Relaxed structures from a DFT study of the Si adatom on Ru/Si-terminated CsCl-type RuSi(110)

They can include metastable forms and reference structures, such as a clean host or a free molecule. Learned potentials proposed many of the starting structures, and made any amorphous part.

A slab (Ru40Si41), relaxed in r2SCAN with the first 32 atoms held:
81
Lattice="5.8275 -8.2413 0 5.8275 8.2413 0 0 0 23" pbc="T T F"
Si 4.371 -6.181 6.5
Ru 2.914 -4.121 6.5
Ru 5.828 -4.121 6.5
Si 1.457 -2.06 6.5
Si 4.371 -2.06 6.5
Si 7.284 -2.06 6.5
Ru 0 0 6.5
Ru 2.914 0 6.5
Ru 5.828 0 6.5
Ru 8.741 0 6.5
Si 1.457 2.06 6.5
Si 4.371 2.06 6.5
Si 7.284 2.06 6.5
Ru 2.914 4.121 6.5
Ru 5.828 4.121 6.5
Si 4.371 6.181 6.5
Ru 5.827 -6.181 8.56
Si 4.371 -4.121 8.56
Si 7.284 -4.121 8.56
Ru 2.914 -2.06 8.56
Ru 5.828 -2.06 8.56
Ru 8.741 -2.06 8.56
Si 1.457 0 8.56
Si 4.371 0 8.56
Si 7.284 0 8.56
Si 10.198 0 8.56
Ru 2.914 2.06 8.56
Ru 5.828 2.06 8.56
Ru 8.741 2.06 8.56
Si 4.371 4.121 8.56
Si 7.284 4.121 8.56
Ru 5.828 6.181 8.56
Ru 5.827 -8.225 10.612
Si 4.37 -6.18 10.613
Si 7.284 -6.173 10.626
Ru 5.826 -4.121 10.598
Si 1.457 -2.055 10.616
Si 4.371 -2.061 10.613
Si 7.284 -2.068 10.626
Ru 2.914 0.016 10.612
Ru 5.827 -0.016 10.612
Ru 8.742 -0.017 10.613
Si 4.371 2.061 10.613
Si 7.284 2.055 10.616
Ru 2.915 4.121 10.598
Ru 5.832 4.121 10.594
Ru 8.737 4.121 10.594
Si 4.371 6.18 10.613
Ru 2.915 -2.055 12.617
Ru 5.827 2.056 12.617
Ru 8.742 2.056 12.617
Ru 5.827 6.186 12.617
Ru 5.826 -6.14 12.657
Si 4.324 -4.121 12.672
Ru 5.826 -2.101 12.657
Ru 8.743 -2.101 12.657
Si 1.457 0.001 12.716
Si 4.371 0 12.722
Si 7.284 -0.001 12.717
Si 10.198 0 12.722
Ru 2.916 2.101 12.657
Si 4.417 4.121 12.672
Si 7.284 4.121 12.715
Si 7.284 -4.121 12.764
Ru 2.922 -4.121 14.635
Ru 2.916 -0.009 14.644
Ru 5.825 0.009 14.644
Ru 8.744 0.009 14.644
Ru 5.819 4.121 14.635
Ru 5.825 8.233 14.644
Ru 5.814 -4.12 14.749
Si 7.284 -1.995 14.733
Si 1.457 1.995 14.732
Ru 2.926 4.12 14.749
Si 4.351 -2.052 14.809
Si 4.39 2.052 14.809
Si 7.285 2.064 14.783
Si 10.179 2.052 14.81
Si 4.39 6.189 14.809
Si 7.285 6.177 14.784
Si 7.284 -4.119 16.551

A slab (Ru40Si41), relaxed in r2SCAN with the first 32 atoms held:
81
Lattice="5.8275 -8.2413 0 5.8275 8.2413 0 0 0 23" pbc="T T F"
Si 4.371 -6.181 6.5
Ru 2.914 -4.121 6.5
Ru 5.828 -4.121 6.5
Si 1.457 -2.06 6.5
Si 4.371 -2.06 6.5
Si 7.284 -2.06 6.5
Ru 0 0 6.5
Ru 2.914 0 6.5
Ru 5.828 0 6.5
Ru 8.741 0 6.5
Si 1.457 2.06 6.5
Si 4.371 2.06 6.5
Si 7.284 2.06 6.5
Ru 2.914 4.121 6.5
Ru 5.828 4.121 6.5
Si 4.371 6.181 6.5
Ru 5.827 -6.181 8.56
Si 4.371 -4.121 8.56
Si 7.284 -4.121 8.56
Ru 2.914 -2.06 8.56
Ru 5.828 -2.06 8.56
Ru 8.741 -2.06 8.56
Si 1.457 0 8.56
Si 4.371 0 8.56
Si 7.284 0 8.56
Si 10.198 0 8.56
Ru 2.914 2.06 8.56
Ru 5.828 2.06 8.56
Ru 8.741 2.06 8.56
Si 4.371 4.121 8.56
Si 7.284 4.121 8.56
Ru 5.828 6.181 8.56
Ru 5.826 -8.235 10.6
Ru 2.914 -4.109 10.604
Ru 5.826 -4.127 10.6
Si 4.377 -2.055 10.613
Si 7.278 -2.066 10.613
Ru 2.914 0.005 10.6
Ru 5.829 0.006 10.6
Ru 8.741 -0.011 10.604
Si 1.464 2.06 10.623
Si 4.364 2.06 10.623
Si 7.293 2.06 10.603
Si 10.19 2.06 10.604
Ru 2.914 4.116 10.6
Ru 5.829 4.114 10.6
Si 4.377 6.176 10.613
Si 7.278 6.186 10.613
Ru 5.818 -6.181 12.622
Ru 5.828 -2.06 12.617
Ru 8.741 -2.088 12.636
Ru 2.914 -2.033 12.636
Ru 2.914 2.06 12.644
Ru 5.838 2.06 12.622
Ru 8.741 2.061 12.617
Ru 5.828 6.181 12.617
Si 4.365 -4.113 12.713
Si 7.286 -4.115 12.739
Si 1.459 -0.005 12.739
Si 4.369 -0.005 12.738
Si 7.29 -0.008 12.713
Si 10.192 -0.008 12.713
Si 4.369 4.126 12.739
Si 7.29 4.128 12.713
Ru 2.914 -4.117 14.639
Ru 5.799 -4.096 14.645
Ru 5.856 -0.026 14.645
Ru 8.741 -0.003 14.639
Ru 11.627 -0.026 14.645
Ru 5.856 4.145 14.645
Si 7.089 -6.181 14.715
Ru 2.914 0.064 14.712
Si 4.566 2.06 14.715
Ru 2.914 4.057 14.712
Si 7.337 -2.094 14.771
Si 10.145 -2.095 14.771
Si 1.51 -2.026 14.771
Si 4.318 -2.026 14.771
Si 7.325 2.061 14.813
Si 10.158 2.06 14.813
Si 2.914 2.06 16.424

A slab (Ru40Si41), relaxed in r2SCAN with the first 32 atoms held:
81
Lattice="5.8275 -8.2413 0 5.8275 8.2413 0 0 0 23" pbc="T T F"
Si 4.371 -6.181 6.5
Ru 2.914 -4.121 6.5
Ru 5.828 -4.121 6.5
Si 1.457 -2.06 6.5
Si 4.371 -2.06 6.5
Si 7.284 -2.06 6.5
Ru 0 0 6.5
Ru 2.914 0 6.5
Ru 5.828 0 6.5
Ru 8.741 0 6.5
Si 1.457 2.06 6.5
Si 4.371 2.06 6.5
Si 7.284 2.06 6.5
Ru 2.914 4.121 6.5
Ru 5.828 4.121 6.5
Si 4.371 6.181 6.5
Ru 5.827 -6.181 8.56
Si 4.371 -4.121 8.56
Si 7.284 -4.121 8.56
Ru 2.914 -2.06 8.56
Ru 5.828 -2.06 8.56
Ru 8.741 -2.06 8.56
Si 1.457 0 8.56
Si 4.371 0 8.56
Si 7.284 0 8.56
Si 10.198 0 8.56
Ru 2.914 2.06 8.56
Ru 5.828 2.06 8.56
Ru 8.741 2.06 8.56
Si 4.371 4.121 8.56
Si 7.284 4.121 8.56
Ru 5.828 6.181 8.56
Si 4.392 -6.181 10.64
Ru 2.919 -4.121 10.589
Ru 5.833 -4.118 10.601
Ru 8.735 -4.118 10.601
Si 4.37 -2.06 10.608
Si 7.284 -2.059 10.626
Ru 0.005 -0.002 10.601
Ru 2.908 -0.003 10.601
Ru 5.821 0.001 10.589
Ru 8.747 0 10.589
Si 1.456 2.06 10.616
Si 4.348 2.06 10.64
Si 7.284 2.06 10.624
Ru 5.821 4.12 10.589
Si 4.37 6.181 10.608
Si 7.284 6.18 10.626
Ru 5.805 -6.181 12.623
Ru 2.913 -2.071 12.621
Ru 5.827 -2.05 12.62
Ru 8.74 -2.05 12.62
Ru 2.934 2.06 12.623
Ru 5.834 2.06 12.61
Ru 8.732 2.06 12.609
Ru 5.827 6.171 12.62
Si 4.339 -4.129 12.692
Si 4.399 0.007 12.693
Si 7.283 0.013 12.727
Si 10.167 0.008 12.692
Si 4.399 4.113 12.692
Si 7.283 4.107 12.728
Si 7.283 -4.141 12.783
Si 1.456 0.02 12.783
Ru 8.756 0.045 14.65
Ru 5.799 -4.015 14.697
Ru 8.767 -4.016 14.697
Si 7.284 -1.953 14.696
Ru 2.94 -0.106 14.698
Ru 5.809 0.044 14.65
Si 7.282 2.06 14.739
Ru 5.809 4.076 14.65
Ru 8.757 4.075 14.65
Si 7.284 6.073 14.696
Ru 5.798 8.136 14.698
Si 4.567 -6.181 14.804
Si 4.368 -2.061 14.845
Si 10.196 -2.06 14.846
Si 4.172 2.06 14.804
Si 7.283 -5 16.167
Si 1.455 0.877 16.169
